Relaxed structures: Fm-3m ThP(100) on P63/mcm Ti5Si3(10-10)

9 cells of ThP(100) on 4 of Ti5Si3(10-10), with [01-2] along [1-216]; the film is strained by +2.1% and −3.5% in the plane and +0.4% along its normal. The learned potential PET-MAD placed the film on the substrate, for up to three pairs of terminations. DFT then relaxed up to 6 Å on each side of the interface, with the rest of the substrate held and the rest of the film rigid, and the same atoms of each slab alone.

The interface (36 P, 48 Si, 36 Th and 80 Ti atoms), relaxed in r2SCAN+rVV10:
200
Lattice="10.207 7.44 0 -10.207 7.44 0 0 0 35.84" pbc="T T F"
Si -3.839 2.916 6.818
Si 1.265 2.916 6.818
Si -1.266 4.53 6.819
Si 3.837 4.529 6.819
Si -3.839 10.355 6.818
Si 1.265 10.355 6.818
Si -1.266 11.97 6.819
Si 3.837 11.97 6.819
Ti -1.284 1.917 6.922
Ti -3.823 5.529 6.921
Ti 1.281 5.529 6.921
Ti 6.384 5.529 6.921
Ti -6.388 9.357 6.922
Ti -1.284 9.357 6.922
Ti 3.819 9.357 6.922
Ti 1.281 12.969 6.921
Ti 1.275 0.944 8.401
Ti -6.378 6.496 8.401
Ti -1.275 6.496 8.401
Ti 3.829 6.496 8.401
Ti -3.829 8.384 8.401
Ti 1.275 8.384 8.401
Ti 6.378 8.384 8.401
Ti -1.275 13.936 8.401
Ti -5.104 3.72 8.97
Ti -2.551 3.721 8.962
Ti 0 3.72 8.97
Ti 2.552 3.721 8.962
Ti 5.103 3.72 8.97
Ti -2.551 11.161 8.962
Ti 0 11.16 8.97
Ti 2.552 11.161 8.962
Si -1.277 1.449 9.351
Si -3.827 5.991 9.351
Si 1.276 5.991 9.351
Si 6.38 5.991 9.351
Si -6.381 8.889 9.351
Si -1.277 8.889 9.351
Si 3.826 8.889 9.351
Si 1.276 13.431 9.351
Si 1.278 2.254 10.727
Si -6.379 5.185 10.728
Si -1.275 5.185 10.728
Si 3.828 5.185 10.728
Si -3.825 9.694 10.727
Si 1.278 9.694 10.727
Si 6.382 9.694 10.727
Si -1.275 12.625 10.728
Ti 0 0 11.119
Ti -7.655 7.44 11.118
Ti -5.104 7.44 11.119
Ti -2.551 7.44 11.118
Ti 0 7.44 11.119
Ti 2.552 7.44 11.118
Ti 5.103 7.44 11.119
Ti 7.656 7.44 11.118
Ti -1.276 2.79 11.636
Ti 3.828 2.79 11.636
Ti -3.828 4.65 11.636
Ti 1.276 4.65 11.636
Ti 6.379 4.65 11.636
Ti -1.276 10.23 11.636
Ti 3.828 10.23 11.636
Ti 1.276 12.09 11.636
Ti 1.296 1.86 13.232
Ti -6.399 5.582 13.232
Ti -1.297 5.571 13.245
Ti 6.401 9.309 13.244
Ti 3.819 5.566 13.27
Si -8.97 6.63 13.258
Si 1.259 6.645 13.262
Si 6.348 6.636 13.259
Si -3.843 6.65 13.256
Si -1.245 8.244 13.259
Si 3.845 8.236 13.262
Si 8.947 8.23 13.256
Si -6.34 8.251 13.258
Ti -3.808 9.328 13.259
Ti 1.285 9.314 13.269
Ti -1.296 12.993 13.259
Ti -1.222 2.775 14.843
Ti -3.882 4.667 14.843
Ti 1.269 4.652 14.845
Ti 3.834 10.23 14.842
Ti 6.382 4.658 14.866
Ti -6.341 10.216 14.888
Ti -1.278 10.222 14.867
Ti 1.238 12.106 14.888
Ti -0.012 0.033 15.437
Ti -7.655 7.441 15.365
Ti -5.092 7.408 15.437
Ti 2.552 7.441 15.411
Ti 7.643 7.396 15.385
Ti -2.539 7.486 15.385
Ti 0.015 7.409 15.463
Ti 5.09 7.472 15.463
Si 1.371 2.258 15.709
Si -6.475 5.184 15.708
Si -1.407 5.174 15.745
Si 6.509 9.707 15.745
Si 3.845 5.151 15.794
Si 1.258 9.731 15.792
Si -3.824 9.756 15.776
Si -1.28 12.565 15.776
Ti -0.021 3.688 17.237
Ti -5.082 3.755 17.236
Si 6.372 5.93 17.218
Si -6.444 8.854 17.235
Si -1.267 8.95 17.219
Si 1.341 13.466 17.234
Si -1.417 1.462 17.26
Si -3.684 5.979 17.259
Si 1.328 5.953 17.264
Si 3.78 8.931 17.261
Ti 2.543 3.687 17.584
Ti 2.561 11.194 17.582
Ti -5.132 11.117 17.704
Ti -2.552 11.16 17.724
Ti 0.029 11.204 17.703
Ti -2.552 3.72 17.882
Ti -3.804 8.408 17.896
Ti -1.3 13.912 17.896
Ti 1.137 1.036 18.024
Ti -6.241 6.405 18.024
Ti 3.888 6.45 18.009
Ti -1.194 6.513 17.954
Ti 1.22 8.436 18.006
Ti 6.3 8.368 17.952
P 3.347 4.611 19.853
P -3.808 9.869 19.855
P 1.754 10.267 19.852
P -1.298 12.45 19.856
Th 0.354 4.109 20.19
P 5.375 7.976 20.243
Th -6.51 9.084 20.229
Th 4.744 10.766 20.189
Th 1.403 13.234 20.228
Th 6.138 5.283 20.298
Th -3.243 6.456 20.327
P -0.285 6.898 20.25
Th 8.342 8.421 20.328
Th -1.036 9.596 20.297
P 0.933 1.225 20.437
P -2.554 3.718 20.36
P -6.04 6.213 20.437
Th 2.544 7.435 20.504
P 0.305 4.124 23.123
P 4.795 10.756 23.123
Th 0.864 1.223 23.227
Th -2.554 3.72 23.203
Th 3.15 4.563 23.164
P 5.964 4.954 23.184
Th -5.971 6.217 23.227
P -3.129 6.626 23.212
Th -0.294 7.03 23.192
Th 5.394 7.85 23.191
P 8.228 8.254 23.212
P -6.51 9.127 23.174
Th -3.697 9.537 23.156
P -0.864 9.927 23.183
Th 1.95 10.319 23.165
Th -1.41 12.783 23.155
P 1.403 13.194 23.174
P 2.551 7.442 23.273
P 0.848 1.239 26.109
P -2.554 3.719 26.109
Th 0.283 4.134 26.099
P 3.117 4.546 26.109
Th 5.953 4.961 26.099
P -5.956 6.199 26.109
Th -3.12 6.614 26.099
P -0.286 7.026 26.109
Th 2.551 7.441 26.099
P 5.385 7.853 26.109
Th 8.222 8.267 26.099
Th -6.522 9.094 26.099
P -3.688 9.506 26.109
Th -0.851 9.921 26.099
P 1.982 10.333 26.109
Th 4.819 10.747 26.099
P -1.42 12.813 26.109
Th 1.417 13.227 26.099
Th 0.85 1.232 28.895
Th -2.552 3.712 28.895
Th 3.118 4.539 28.895
Th -5.955 6.192 28.895
Th -0.284 7.019 28.895
Th 5.386 7.845 28.895
Th -3.687 9.499 28.895
Th 1.984 10.325 28.895
Th -1.418 12.805 28.895
P 0.283 4.128 29.102
P 5.954 4.954 29.102
P -3.119 6.608 29.102
P 2.551 7.434 29.102
P 8.222 8.261 29.102
P -6.522 9.088 29.102
P -0.851 9.914 29.102
P 4.819 10.741 29.102
P 1.417 13.221 29.102

The strained slab of Fm-3m ThP(100) alone (36 P and 36 Th atoms), relaxed in r2SCAN+rVV10:
72
Lattice="10.207 7.44 0 -10.207 7.44 0 0 0 22.4" pbc="T T F"
P 0.852 1.246 6.728
P -2.55 3.726 6.728
P 3.12 4.552 6.728
P -5.952 6.206 6.728
P -0.282 7.032 6.728
P 5.389 7.859 6.728
P -3.684 9.512 6.728
P 1.986 10.339 6.728
P -1.416 12.819 6.728
Th 0.285 4.139 6.952
Th 5.956 4.965 6.951
Th -3.117 6.619 6.952
Th 2.553 7.446 6.951
Th 8.224 8.272 6.951
Th -6.52 9.099 6.952
Th -0.849 9.926 6.952
Th 4.821 10.752 6.951
Th 1.419 13.232 6.952
P 0.284 4.142 9.743
P 5.955 4.969 9.743
P -3.118 6.622 9.743
P 2.553 7.449 9.743
P 8.223 8.275 9.743
P -6.52 9.102 9.743
P -0.85 9.929 9.743
P 4.821 10.755 9.743
P 1.419 13.235 9.743
Th 0.852 1.249 9.759
Th -2.551 3.729 9.759
Th 3.12 4.555 9.759
Th -5.953 6.208 9.759
Th -0.283 7.035 9.759
Th 5.388 7.862 9.759
Th -3.685 9.515 9.759
Th 1.986 10.342 9.759
Th -1.417 12.822 9.759
P 0.851 1.251 12.663
P -2.551 3.731 12.663
Th 0.285 4.145 12.653
P 3.119 4.557 12.663
Th 5.956 4.972 12.653
P -5.954 6.211 12.663
Th -3.117 6.625 12.653
P -0.283 7.037 12.663
Th 2.553 7.452 12.653
P 5.387 7.864 12.663
Th 8.224 8.279 12.653
Th -6.519 9.105 12.653
P -3.686 9.517 12.663
Th -0.849 9.932 12.653
P 1.985 10.344 12.663
Th 4.822 10.759 12.653
P -1.417 12.824 12.663
Th 1.419 13.239 12.653
Th 0.852 1.244 15.448
Th -2.55 3.724 15.448
Th 3.121 4.55 15.448
Th -5.952 6.203 15.448
Th -0.282 7.03 15.448
Th 5.389 7.857 15.448
Th -3.684 9.51 15.448
Th 1.987 10.337 15.448
Th -1.416 12.817 15.448
P 0.285 4.139 15.655
P 5.956 4.966 15.655
P -3.117 6.619 15.655
P 2.554 7.446 15.655
P 8.224 8.272 15.655
P -6.519 9.099 15.655
P -0.849 9.926 15.655
P 4.822 10.752 15.655
P 1.42 13.232 15.655

The interface (36 P, 48 Si, 36 Th and 80 Ti atoms), relaxed in r2SCAN+rVV10:
200
Lattice="10.207 7.44 0 -10.207 7.44 0 0 0 35.84" pbc="T T F"
Ti 1.276 1.011 6.764
Ti -6.381 6.434 6.764
Ti -1.277 6.434 6.764
Ti 3.826 6.434 6.764
Ti -3.827 8.451 6.764
Ti 1.276 8.451 6.764
Ti 6.38 8.451 6.764
Ti -1.277 13.874 6.764
Ti -5.101 3.72 7.192
Ti -2.555 3.721 7.19
Ti 0.002 3.72 7.192
Ti 2.549 3.722 7.19
Ti 5.106 3.72 7.192
Ti -2.555 11.162 7.19
Ti 0.002 11.16 7.192
Ti 2.549 11.162 7.19
Si -1.275 1.453 7.408
Si -3.828 5.988 7.413
Si 1.275 5.988 7.413
Si 6.379 5.988 7.413
Si -6.378 8.893 7.408
Si -1.275 8.893 7.408
Si 3.829 8.893 7.408
Si 1.275 13.428 7.413
Si 1.278 2.285 8.955
Si -6.378 5.155 8.954
Si -1.275 5.155 8.954
Si 3.829 5.155 8.954
Si -3.825 9.725 8.955
Si 1.278 9.725 8.955
Si 6.382 9.725 8.955
Si -1.275 12.595 8.954
Ti 0 0.001 9.252
Ti -7.655 7.44 9.25
Ti -5.104 7.441 9.252
Ti -2.551 7.44 9.25
Ti 0 7.441 9.252
Ti 2.552 7.44 9.25
Ti 5.103 7.441 9.252
Ti 7.656 7.44 9.25
Ti -1.276 2.781 9.836
Ti -3.828 4.658 9.836
Ti 1.276 4.658 9.836
Ti 6.379 4.658 9.836
Ti -6.379 10.221 9.836
Ti -1.275 10.221 9.836
Ti 3.828 10.221 9.836
Ti 1.276 12.098 9.836
Ti 1.276 1.86 11.422
Ti -6.379 5.58 11.422
Ti -1.276 5.58 11.422
Ti 3.828 5.58 11.422
Si -8.931 6.638 11.422
Si -3.828 6.638 11.422
Si 1.276 6.638 11.422
Si 6.379 6.638 11.422
Si -6.379 8.242 11.422
Si -1.276 8.242 11.422
Si 3.828 8.242 11.422
Si 8.931 8.242 11.422
Ti -3.828 9.3 11.422
Ti 1.276 9.3 11.422
Ti 6.379 9.3 11.422
Ti -1.276 13.02 11.422
Ti -1.292 2.791 13.041
Ti 3.818 2.782 13.029
Ti -3.813 4.649 13.041
Ti 1.267 4.635 13.021
Ti -1.27 10.242 13.008
Ti 3.836 10.245 13.021
Ti -3.834 12.078 13.008
Ti 1.285 12.098 13.029
Ti -7.655 7.44 13.563
Ti -5.096 7.44 13.575
Ti -2.547 7.424 13.57
Ti -0.001 7.441 13.569
Ti 2.552 7.44 13.557
Ti 5.104 7.439 13.57
Ti 10.2 7.44 13.575
Ti 7.651 7.456 13.57
Si 3.809 5.186 13.921
Si -3.809 9.683 13.912
Si 1.293 9.694 13.921
Si -1.296 12.638 13.912
Si 1.234 2.25 13.957
Si -6.339 5.19 13.957
Si -1.278 5.166 13.983
Si 6.381 9.714 13.983
Si 1.28 5.983 15.316
Si 6.383 5.979 15.334
Si -1.28 8.901 15.334
Si 3.823 8.898 15.316
Si -1.281 1.485 15.355
Si -3.823 5.956 15.355
Si -6.398 8.861 15.357
Si 1.295 13.459 15.357
Ti 2.53 3.702 15.648
Ti -5.111 11.14 15.608
Ti -2.552 11.16 15.641
Ti 0.007 11.181 15.608
Ti 2.573 11.178 15.648
Ti 0.004 3.728 15.809
Ti 5.099 11.152 15.809
Ti -2.552 3.72 15.858
Ti 3.847 6.507 16.242
Ti 8.924 6.558 16.217
Ti -3.821 8.322 16.217
Ti 1.257 8.373 16.242
Ti 1.268 0.951 16.312
Ti -6.372 6.489 16.312
Ti -1.236 6.537 16.277
Ti 6.339 8.344 16.278
Si 3.844 4.418 17.663
Si -3.875 10.294 17.663
Si 1.258 10.463 17.662
Si -1.23 12.027 17.663
Ti 6.367 5.381 17.845
Ti 1.409 5.691 17.821
Ti 3.693 9.19 17.822
Ti -1.265 9.5 17.845
Ti -1.458 1.718 17.899
Si 1.355 2.985 17.884
Ti -3.647 5.723 17.899
Ti -6.383 9.267 17.885
Si 3.748 11.896 17.885
Ti 1.278 13.054 17.885
Si -1.128 4.624 17.952
Si 6.231 10.257 17.951
P 2.551 7.441 19.75
Th -0.424 6.987 20.108
Th 5.525 7.895 20.108
P 0.344 4.213 20.154
P 4.756 10.669 20.154
Th 0.945 1.222 20.257
Th -6.051 6.22 20.257
P -3.248 6.553 20.32
P 8.349 8.329 20.32
Th -2.553 3.721 20.398
Th 3.17 4.53 20.377
P 6 5.031 20.358
P -6.475 9.081 20.38
Th -3.702 9.445 20.375
P -0.899 9.851 20.358
Th 1.93 10.351 20.376
Th -1.404 12.877 20.375
P 1.37 13.24 20.38
P -0.279 7.024 23.114
P 5.38 7.86 23.115
P 0.849 1.25 23.195
Th 0.289 4.15 23.174
P 3.115 4.561 23.244
Th 5.955 4.985 23.24
P -5.955 6.194 23.195
Th -3.128 6.598 23.229
Th 2.55 7.442 23.199
Th 8.229 8.285 23.229
P -3.688 9.516 23.248
Th -0.854 9.899 23.24
P 1.985 10.322 23.244
Th 4.811 10.733 23.174
P -1.419 12.807 23.248
P -2.553 3.722 23.252
Th -6.521 9.092 23.253
Th 1.414 13.232 23.253
Th 0.85 1.241 26.135
Th -2.553 3.722 26.135
P 0.281 4.133 26.144
Th 3.118 4.548 26.135
P 5.952 4.96 26.144
Th -5.955 6.202 26.135
P -3.121 6.614 26.144
Th -0.284 7.028 26.135
P 2.55 7.44 26.144
Th 5.386 7.855 26.135
P 8.22 8.267 26.144
P -6.523 9.094 26.144
Th -3.687 9.508 26.135
P -0.853 9.92 26.144
Th 1.984 10.335 26.135
P 4.818 10.747 26.144
Th -1.419 12.815 26.135
P 1.415 13.227 26.144
Th 0.283 4.126 28.93
Th 5.954 4.953 28.93
Th -3.119 6.606 28.93
Th 2.551 7.433 28.93
Th 8.222 8.259 28.93
Th -6.522 9.086 28.93
Th -0.851 9.913 28.93
Th 4.819 10.739 28.93
Th 1.417 13.22 28.93
P 0.85 1.235 29.137
P -2.552 3.715 29.137
P 3.118 4.542 29.137
P -5.955 6.195 29.137
P -0.284 7.022 29.137
P 5.386 7.848 29.137
P -3.687 9.502 29.137
P 1.984 10.328 29.137
P -1.418 12.808 29.137

The interface (36 P, 48 Si, 36 Th and 80 Ti atoms), relaxed in r2SCAN+rVV10:
200
Lattice="10.207 7.44 0 -10.207 7.44 0 0 0 35.84" pbc="T T F"
Si 1.276 2.251 6.577
Si -6.381 5.204 6.576
Si -1.277 5.204 6.576
Si 3.826 5.204 6.576
Si -3.827 9.691 6.577
Si 1.276 9.691 6.577
Si 6.38 9.691 6.577
Si -1.277 12.644 6.576
Ti 0 0.006 6.945
Ti -7.657 7.449 6.947
Ti -5.103 7.446 6.945
Ti -2.553 7.449 6.947
Ti 0.001 7.446 6.945
Ti 2.55 7.449 6.947
Ti 5.104 7.446 6.945
Ti 7.654 7.449 6.947
Ti -1.27 2.777 7.434
Ti -3.825 4.681 7.419
Ti 1.278 4.681 7.419
Ti 6.382 4.681 7.419
Ti -6.374 10.217 7.434
Ti -1.27 10.217 7.434
Ti 3.833 10.217 7.434
Ti 1.278 12.121 7.419
Ti 1.277 1.898 9.114
Ti -6.382 5.544 9.114
Ti -1.278 5.544 9.114
Ti 3.825 5.544 9.114
Si -8.933 6.625 9.077
Si -3.829 6.625 9.077
Si 1.274 6.625 9.077
Si 6.378 6.625 9.077
Si -6.377 8.258 9.079
Si -1.274 8.258 9.079
Si 3.83 8.258 9.079
Si 8.933 8.258 9.079
Ti -3.826 9.338 9.114
Ti 1.277 9.338 9.114
Ti 6.381 9.338 9.114
Ti -1.278 12.984 9.114
Ti -1.277 2.793 10.694
Ti 3.826 2.793 10.694
Ti -3.83 4.647 10.691
Ti 1.274 4.647 10.691
Ti 6.377 4.647 10.691
Ti -1.277 10.233 10.694
Ti 3.826 10.233 10.694
Ti 1.274 12.087 10.691
Ti 0.001 0 11.222
Ti -7.655 7.441 11.221
Ti -5.103 7.44 11.222
Ti -2.552 7.441 11.221
Ti 0.001 7.44 11.222
Ti 2.552 7.441 11.221
Ti 5.104 7.44 11.222
Ti 7.655 7.441 11.221
Si 1.276 2.261 11.602
Si -6.379 5.179 11.602
Si -1.276 5.179 11.602
Si 3.828 5.179 11.602
Si -3.828 9.701 11.602
Si 1.276 9.701 11.602
Si 6.379 9.701 11.602
Si -1.276 12.619 11.602
Si -1.276 1.459 12.992
Si -3.828 5.981 12.992
Si 1.276 5.981 12.992
Si 6.379 5.981 12.992
Si -6.379 8.899 12.992
Si -1.276 8.899 12.992
Si 3.828 8.899 12.992
Si 1.276 13.421 12.992
Ti -2.547 3.731 13.37
Ti 2.558 3.706 13.39
Ti -5.092 11.148 13.41
Ti -2.548 11.161 13.408
Ti -0.006 11.169 13.401
Ti 2.539 11.171 13.397
Ti -5.115 3.73 13.485
Ti 0.008 3.717 13.522
Ti -6.397 6.515 13.871
Ti -1.269 6.521 13.917
Ti 3.827 6.487 13.937
Ti 8.909 6.501 13.926
Ti -8.919 8.357 13.87
Ti -3.81 8.37 13.884
Ti 1.29 8.391 13.911
Ti 6.373 8.368 13.909
Ti -6.294 9.208 15.444
Ti 1.213 13.067 15.437
Ti -1.203 1.834 15.47
Si -3.656 2.91 15.539
Ti 1.26 5.53 15.491
Ti 6.392 5.532 15.479
Ti -3.928 5.608 15.463
Ti -1.265 9.29 15.454
Ti 3.827 9.325 15.495
Si 1.472 2.781 15.613
Si 3.799 4.436 15.577
Si -1.47 4.583 15.604
Si -3.795 10.285 15.578
Si 1.266 10.395 15.575
Si -1.274 11.964 15.605
Si 3.676 12.077 15.61
Ti 3.808 6.481 17.039
Ti 1.296 8.284 16.977
Ti 6.393 8.353 17.088
Ti -0.001 3.685 17.408
Ti -3.8 8.388 17.405
Ti 5.098 11.111 17.443
Ti -1.288 13.809 17.444
Ti -1.198 6.341 17.741
Ti -5.074 11.024 17.737
Si -6.45 8.781 17.817
Si -1.165 8.834 17.842
Ti -2.553 11.101 17.848
Ti -0.021 11.164 17.839
Si 1.313 13.42 17.824
Ti 1.192 1.064 17.905
Si -1.336 1.443 17.882
Si -3.769 5.913 17.867
Si 6.266 5.966 17.91
Ti 2.486 11.053 17.863
Ti 2.637 3.724 17.959
Si 1.315 5.901 17.974
Ti -6.326 6.249 17.955
Si 3.878 8.837 17.996
Ti -2.586 3.649 18.05
P -3.849 9.64 19.7
P -1.483 12.527 19.812
P 1.721 10.284 20.339
Th 0.146 3.996 20.42
Th 2.413 7.346 20.352
P 3.002 4.394 20.517
Th 8.039 8.101 20.495
Th 4.666 10.598 20.473
P 0.778 1.117 20.555
P -2.699 3.576 20.612
Th 5.829 4.951 20.626
P -6.151 6.106 20.563
Th -3.305 6.468 20.58
P -0.496 6.816 20.554
Th -6.59 9.003 20.615
Th -1.08 9.668 20.642
Th 1.243 13.135 20.608
P 5.226 7.779 20.719
P 0.132 4.011 23.383
Th 2.969 4.439 23.448
P 2.381 7.333 23.368
P 8.078 8.136 23.434
Th 1.81 10.227 23.434
P 4.649 10.644 23.415
Th 0.705 1.115 23.464
Th -2.708 3.594 23.485
P 5.797 4.851 23.495
Th -6.119 6.095 23.47
P -3.286 6.497 23.476
Th -0.454 6.909 23.471
Th 5.223 7.746 23.536
P -6.665 8.996 23.493
Th -3.834 9.409 23.521
P -1 9.799 23.498
Th -1.574 12.671 23.492
P 1.248 13.103 23.487
P 0.694 1.124 26.392
P -2.709 3.604 26.392
Th 0.128 4.018 26.382
P 2.962 4.43 26.392
Th 5.799 4.845 26.382
P -6.111 6.084 26.392
Th -3.274 6.498 26.382
P -0.44 6.91 26.392
Th 2.396 7.325 26.382
P 5.23 7.737 26.392
Th 8.067 8.152 26.382
Th -6.677 8.978 26.382
P -3.843 9.39 26.392
Th -1.006 9.805 26.382
P 1.828 10.217 26.392
Th 4.665 10.632 26.382
P -1.575 12.697 26.392
Th 1.262 13.112 26.382
Th 0.695 1.117 29.177
Th -2.707 3.596 29.177
Th 2.963 4.423 29.177
Th -6.109 6.077 29.177
Th -0.439 6.903 29.177
Th 5.232 7.73 29.177
Th -3.841 9.383 29.177
Th 1.829 10.21 29.177
Th -1.573 12.69 29.177
P 0.128 4.012 29.384
P 5.799 4.839 29.384
P -3.274 6.492 29.384
P 2.397 7.319 29.384
P 8.067 8.145 29.384
P -6.676 8.972 29.384
P -1.006 9.799 29.384
P 4.665 10.625 29.384
P 1.262 13.105 29.384
